Relaxed point defects in BaPdPt2 (P63/mmc)

Each is one defect in a periodic cell, named by the atoms that it adds and removes. Nearby atoms may have rearranged, and its site needn't be the most stable one. Unless it was free, the lattice is the bulk crystal's, which may come from another functional.

One Pd vacancy (Ba18Pd17Pt36), relaxed in r2SCAN:
71
Lattice="-8.3193 -4.8031 0 8.3193 -4.8031 0 0 0 18.252" pbc="T T T"
Pd -2.773 -4.803 0.005
Pd 2.773 -4.803 0.005
Pd 0 0 0.008
Ba 0 -6.405 0.729
Ba -2.773 -1.601 0.729
Ba 2.773 -1.601 0.729
Pt -2.781 -6.411 2.338
Pt 2.781 -6.411 2.338
Pt -6.94 -4.007 2.345
Pt -4.162 -3.992 2.338
Pt -1.376 -4.006 2.338
Pt 1.376 -4.006 2.338
Pt 4.162 -3.992 2.338
Pt 6.94 -4.007 2.345
Pt 0 -1.592 2.345
Ba 0 -6.572 4.563
Pd -2.773 -4.803 4.563
Pd 2.773 -4.803 4.563
Pd 0 -3.274 4.563
Pd -5.484 -3.166 4.563
Pd 5.484 -3.166 4.563
Ba -2.628 -1.517 4.563
Ba 2.628 -1.517 4.563
Pt -2.781 -6.411 6.788
Pt 2.781 -6.411 6.788
Pt -6.94 -4.007 6.781
Pt -4.162 -3.992 6.788
Pt -1.376 -4.006 6.788
Pt 1.376 -4.006 6.788
Pt 4.162 -3.992 6.788
Pt 6.94 -4.007 6.781
Pt 0 -1.592 6.781
Ba 0 -6.405 8.397
Ba -2.773 -1.601 8.397
Ba 2.773 -1.601 8.397
Pd -2.773 -4.803 9.121
Pd 2.773 -4.803 9.121
Pd 0 0 9.118
Ba -5.55 -3.204 9.834
Ba 0 -3.198 9.834
Ba 5.55 -3.204 9.834
Pt 0 -7.996 11.453
Pt -4.167 -5.609 11.454
Pt -1.379 -5.608 11.454
Pt 1.379 -5.608 11.454
Pt 4.167 -5.609 11.454
Pt -2.774 -3.193 11.454
Pt 2.774 -3.193 11.454
Pt -1.394 -0.805 11.453
Pt 1.394 -0.805 11.453
Pd 0 -6.402 13.689
Pd -2.773 -4.803 13.689
Pd 2.773 -4.803 13.689
Ba -5.547 -3.203 13.689
Ba 0 -3.201 13.689
Ba 5.547 -3.203 13.689
Pd -2.775 -1.602 13.689
Pd 2.775 -1.602 13.689
Pd 0 0 13.689
Pt 0 -7.996 15.925
Pt -4.167 -5.609 15.924
Pt -1.379 -5.608 15.924
Pt 1.379 -5.608 15.924
Pt 4.167 -5.609 15.924
Pt -2.774 -3.193 15.924
Pt 2.774 -3.193 15.924
Pt -1.394 -0.805 15.925
Pt 1.394 -0.805 15.925
Ba -5.55 -3.204 17.544
Ba 0 -3.198 17.544
Ba 5.55 -3.204 17.544
